Relaxed surfaces of SrWN2 (P63/mmc)

Miller indices refer to the conventional cell with roughly a = 3.1 Å, c = 11.9 Å. A slab's termination, or an adsorbate's site, needn't be the most stable one. Unless it was free, the lattice is the bulk crystal's, which may come from another functional.

A (0001) slab (8 N, 4 Sr and 4 W atoms), relaxed in r2SCAN:
16
Lattice="3.0712 0 0 0 5.3194 0 0 0 27.4341" pbc="T T F"
Sr 0 0.025 7.904
N 0 1.769 9.529
N 1.536 4.433 9.478
W 1.536 0.904 10.729
W 0 3.527 10.685
N 1.536 4.423 11.924
N 0 1.785 11.961
Sr 1.536 2.669 13.738
Sr 0 5.31 13.696
N 1.536 0.875 15.473
N 0 3.557 15.51
W 0 1.755 16.706
W 1.536 4.453 16.749
N 1.536 0.891 17.905
N 0 3.546 17.957
Sr 1.536 2.634 19.531

A (0001) slab (4 N, 2 Sr and 2 W atoms), relaxed in r2SCAN with the first 3 atoms held:
8
Lattice="3.0712 0 0 -1.5356 2.6597 0 0 0 25.6621" pbc="T T F"
Sr 0 0 11.945
N 0 1.773 13.717
W 1.536 0.887 14.954
N 1.536 0.887 7.878
W 0 1.773 8.903
N 1.536 0.887 10.219
N 0 1.773 16.197
Sr 0 0 17.922

A (11-23) slab (32 N, 16 Sr and 16 W atoms), relaxed in r2SCAN with the first 23 atoms held:
64
Lattice="5.3194 0 0 2.6597 12.8857 0 0 0 27.0399" pbc="T T F"
N 1.773 8.486 11.452
W 1.773 0.614 11.727
N 4.433 5.627 12.002
Sr 5.319 10.141 12.086
N 3.546 1.769 12.169
W 6.206 6.782 12.444
N 3.546 11.796 12.719
Sr 5.319 3.423 12.803
N 4.433 7.937 12.886
W 4.433 0.065 13.161
N 1.773 5.078 13.436
Sr 2.66 9.592 13.52
N 0.887 1.22 13.603
W 3.546 6.233 13.878
Sr 2.66 2.874 14.237
N 6.206 11.247 14.153
N 1.773 7.388 14.321
W 4.433 12.402 14.596
N 4.433 4.529 14.87
N 3.546 0.671 15.038
Sr 5.319 9.043 14.954
W 6.206 5.684 15.313
N 3.546 10.698 15.588
Sr 2.163 4.852 6.313
Sr 4.751 1.748 6.703
N 1.479 2.818 7.703
N 1.942 6.615 8.011
W 3.172 7.903 8.359
Sr 5.386 11.107 8.437
N 3.627 0.717 8.574
N 7.174 9.282 8.628
W 1.948 1.566 9.035
Sr 5.578 4.596 9.191
N 4.487 6.7 9.273
W 6.167 7.79 9.729
N 3.611 12.877 9.764
N 4.51 9.043 9.96
W 4.402 1.042 10.414
Sr 2.706 10.738 10.426
N 0.84 2.324 10.681
N 1.705 6.154 10.658
W 3.536 7.302 11.093
Sr 2.726 4.053 11.159
N 6.211 12.311 11.275
N 4.437 6.882 15.753
Sr 5.249 2.238 15.952
W 7.105 11.878 15.951
N 1.821 3.959 16.334
N 0.967 0.136 16.385
W 3.569 5.261 16.631
Sr 2.597 8.408 16.588
N 6.143 10.142 17.083
N 1.715 6.26 17.271
W 4.483 11.391 17.319
Sr 2.476 1.763 17.813
N 6.176 12.481 17.79
W 5.94 4.658 17.966
N 4.357 5.58 18.399
N 3.466 9.834 18.367
Sr 5.216 7.986 18.576
W 7.46 11.193 18.656
N 0.702 3.043 18.902
N 3.423 12.44 18.993
Sr 5.426 1.348 20.454

A (10-13) slab (40 N, 20 Sr and 20 W atoms), relaxed in r2SCAN:
80
Lattice="6.1423 0 0 1.5356 14.4391 0 0 0 26.4836" pbc="T T F"
Sr 6.143 5.845 7.417
N 3.071 1.987 8.225
N 6.142 2.068 8.264
N 3.071 9.415 8.445
Sr 1.532 11.727 8.424
Sr 4.611 11.712 8.413
N 6.142 9.553 8.668
W 1.503 8.207 8.884
W 4.639 8.206 8.884
N 3.069 13.555 8.992
N 6.145 13.563 8.968
W 3.072 0.539 9.247
W 6.142 0.577 9.249
N 1.531 6.095 9.355
N 4.612 6.094 9.355
Sr 1.573 3.6 9.498
Sr 4.569 3.601 9.498
N 1.533 1.082 10.569
N 4.609 1.078 10.568
W 3.071 6.521 10.799
W 6.142 6.515 10.84
N 1.522 8.067 10.856
N 4.621 8.066 10.856
Sr 3.071 10.155 10.983
Sr 6.142 10.169 11.063
N 1.539 12.01 11.252
N 4.603 12.01 11.251
W 3.07 13.466 11.309
W 6.144 13.465 11.313
N 3.071 4.532 11.493
N 6.142 4.528 11.503
Sr 3.071 2.157 12.133
Sr 6.142 2.165 12.129
N 1.535 14.014 12.685
N 4.607 14.014 12.684
N 3.071 6.565 12.932
W 1.533 5.075 12.981
W 4.609 5.075 12.982
N 6.142 6.56 12.977
Sr 1.536 8.56 13.242
Sr 4.607 8.56 13.242
N 3.071 10.56 13.507
W 1.538 12.044 13.502
W 4.605 12.045 13.502
N 6.142 10.555 13.551
N 1.536 3.106 13.799
N 4.606 3.106 13.8
Sr 1.536 0.516 14.355
Sr 4.607 0.524 14.351
N 3.071 12.592 14.98
N 6.142 12.588 14.99
W 3.07 3.655 15.171
W 6.144 3.654 15.175
N 1.532 5.11 15.232
N 4.61 5.11 15.232
Sr 3.071 6.951 15.421
Sr 6.142 6.965 15.501
N 1.55 9.053 15.628
N 4.592 9.054 15.628
W 3.071 10.605 15.643
W 6.142 10.599 15.685
N 3.069 1.603 15.916
N 6.145 1.599 15.915
Sr 1.498 13.52 16.986
Sr 4.645 13.519 16.986
N 1.541 11.025 17.129
N 4.601 11.026 17.129
W 1.536 2.104 17.235
W 4.606 2.142 17.237
N 3.068 3.557 17.516
N 6.144 3.565 17.491
W 1.568 8.913 17.6
W 4.574 8.914 17.6
N 3.071 7.567 17.815
N 6.142 7.705 18.038
Sr 1.539 5.393 18.06
Sr 4.603 5.408 18.071
N 1.536 0.612 18.22
N 4.607 0.694 18.259
Sr 3.07 11.275 19.067

A (10-11) slab (64 N, 32 Sr and 32 W atoms), relaxed in r2SCAN:
128
Lattice="12.2847 0 0 1.5356 12.3245 0 0 0 25.7882" pbc="T T F"
Sr 1.822 7.99 7.141
Sr 10.479 7.976 7.14
Sr 6.139 11.091 8.16
Sr 12.289 11.31 8.159
W 4.593 2.306 8.273
W 7.686 2.341 8.268
W 1.532 2.351 8.276
W 10.759 2.354 8.269
Sr 3.08 11.374 8.398
Sr 9.205 11.365 8.371
N 3.1 0.985 8.634
N 6.108 0.983 8.598
N 9.23 1.007 8.632
N 12.292 7.165 8.646
N 12.274 1.011 8.654
N 9.207 7.106 8.844
N 6.139 7.168 8.834
N 3.08 7.116 8.854
N 3.07 3.486 9.02
N 6.139 3.473 8.994
N 9.212 3.5 9.014
N 12.291 3.505 9.035
N 1.539 9.621 9.338
N 10.744 9.609 9.322
N 4.592 9.701 9.441
N 7.694 9.694 9.426
Sr 4.627 5.426 9.739
Sr 7.656 5.426 9.739
Sr 1.543 5.381 9.838
Sr 10.743 5.378 9.842
W 3.11 8.396 10.141
W 6.141 8.392 10.107
W 9.173 8.392 10.127
W 12.287 8.365 10.062
W 6.136 2.076 10.637
W 9.208 2.081 10.623
W 12.287 2.08 10.637
W 3.08 2.079 10.652
N 1.549 0.765 11.215
N 4.606 0.781 11.24
N 7.664 0.758 11.182
N 10.75 0.773 11.192
Sr 1.533 11.173 11.428
Sr 10.753 11.174 11.395
N 12.288 6.828 11.489
Sr 4.628 11.177 11.5
Sr 7.655 11.173 11.478
N 7.672 3.158 11.638
N 10.742 3.169 11.642
N 3.089 6.844 11.563
N 9.193 6.836 11.556
N 6.142 6.855 11.567
N 1.542 3.163 11.661
N 4.613 3.172 11.662
N 3.065 9.282 12.145
N 9.22 9.272 12.122
N 12.282 9.265 12.067
N 6.144 9.285 12.197
W 1.536 7.859 12.623
W 10.745 7.85 12.614
W 4.617 7.868 12.66
W 7.671 7.872 12.658
Sr 3.081 4.733 12.891
Sr 6.156 4.737 12.885
Sr 9.199 4.718 12.903
Sr 12.274 4.721 12.897
W 7.685 1.583 13.13
W 10.739 1.586 13.128
W 1.535 1.595 13.165
W 4.611 1.605 13.174
N 9.212 0.169 13.591
N 12.291 0.173 13.643
N 3.073 0.189 13.721
N 6.136 0.183 13.666
N 1.529 6.292 14.127
N 4.613 6.286 14.147
N 7.684 6.296 14.15
N 10.743 6.283 14.127
N 6.163 2.618 14.232
N 9.213 2.599 14.221
N 12.267 2.611 14.225
N 3.068 2.626 14.299
Sr 9.237 10.606 14.31
Sr 12.263 10.602 14.288
Sr 3.074 10.606 14.36
Sr 6.139 10.605 14.393
N 10.75 8.674 14.548
N 1.522 8.689 14.573
N 4.606 8.682 14.596
N 7.692 8.697 14.606
W 12.276 7.376 15.137
W 3.069 7.375 15.152
W 6.148 7.374 15.165
W 9.22 7.378 15.151
W 12.246 1.059 15.647
W 3.069 1.09 15.727
W 6.182 1.063 15.661
W 9.214 1.063 15.681
Sr 1.528 4.074 15.95
Sr 4.613 4.076 15.946
Sr 7.699 4.028 16.049
Sr 10.729 4.029 16.049
N 12.299 12.079 16.347
N 9.197 12.086 16.362
N 3.067 12.158 16.45
N 6.147 12.171 16.466
N 3.065 5.949 16.753
N 6.144 5.954 16.774
N 9.216 5.981 16.794
N 12.286 5.969 16.768
N 6.149 2.349 16.944
N 12.276 2.339 16.934
N 9.217 2.287 16.954
N 3.064 2.29 17.142
N 3.082 8.444 17.134
N 6.126 8.448 17.156
N 9.248 8.472 17.19
N 12.256 8.469 17.154
Sr 1.527 10.406 17.39
Sr 7.687 10.414 17.417
W 1.54 7.104 17.512
W 4.597 7.101 17.519
W 7.67 7.114 17.52
W 10.763 7.148 17.515
Sr 4.602 10.469 17.629
Sr 10.753 10.688 17.628
Sr 1.249 1.464 18.647
Sr 4.877 1.479 18.648
